Computed properties of Hf4ZrTiN4 (P2/m)

This crystal was modelled from Hf2ZrN2 (R-3m; itself a constructed crystal) by replacing 50% of the Zr by Ti in an ordered pattern.

The geometry is from r2SCAN (500 eV cutoff) under symmetry constraints. Values from the hybrid HSE06 and PBEsol follow a separate relaxation.

Computing times, on virtual CPUs of a shared Intel Xeon server
Method | k-points | One run
r2SCAN | 9×6×4 | 2.7 min on 1 CPU
PBEsol | 9×6×4 | 1.7 min on 1 CPU
r2SCAN+D3(BJ)-ATM | 9×6×4 | 1.9 min on 1 CPU
HSE06 | 9×6×4 | 1.9 min on 6 CPUs
HSE12+SOC | 9×6×4 | 7.8 min on 16 CPUs
PBEsol+DMFT (w2dynamics) | 12×6×4 | not given
One run is the wall time to compute the 10-atom cell from scratch, at fixed geometry with those k-points, plus any analysis of its bands, orbitals and charges, which differs between methods. DMFT's k-points and times are for primitive cells, which can have fewer atoms, and one run covers its bands and all the iterations of its loop.

HSE06 tends to make a metal's bands too wide and its moments too large, so a GGA is often nearer to measurement. The density of states is a broadened average over interpolated bands, and can be 20% or more from the value at the Fermi level itself.

Property | r2SCAN | HSE06 | PBEsol
Formation energy (eV/atom) | −1.581 | −1.494 | −1.552
Volume per atom (Å³) | 13.55 | 13.49 | 13.30
Bulk modulus (GPa) | n/a | n/a | 210
Density of states within 0.4 eV of E_F (states/eV per atom) | 0.41 | 0.29 | 0.50
Shear modulus (GPa) | n/a | n/a | 128
Debye temperature from elasticity (K) | n/a | n/a | 468

It has no band gap in r2SCAN. It has none in HSE06 or HSE12+SOC either. The machine-learned potential SevenNet-0 disagrees on the shear modulus, giving 44 GPa. Dynamical mean-field theory (PBEsol+DMFT in w2dynamics; U = 4.6 eV and J = 0.57 eV on Ti d; a static U of 6 eV on N p) describes the paramagnet at 600 K. Such results depend on U and J, and some true Mott insulators stay metals. The paramagnet is a Fermi liquid. It has a mass enhancement of 1.0 and no large unscreened d moment.

At 0 K, r2SCAN finds no imaginary vibration at the zone centre. Its r2SCAN energy of mixing from Hf2ZrN2 and Hf2TiN2 in the R-3m structure is +11 meV/atom.

The crystal is monoclinic (P2/m). Its primitive cell in extended XYZ format, in Å:
10
Lattice="-1.5956 -2.7636 0 -4.7892 2.765 0.0022 1.599 -0.9232 -7.6786" pbc="T T T"
N 0.04 -1.866 -6.426
N -1.634 0.943 -6.397
N -4.826 0.944 -1.25
N -1.556 0.899 -1.279
Ti 0 0 0
Zr -3.192 0.001 0.001
Hf -3.206 1.851 -2.564
Hf -1.592 -0.923 -2.561
Hf 0.016 -0.009 -5.112
Hf -3.194 0.002 -5.115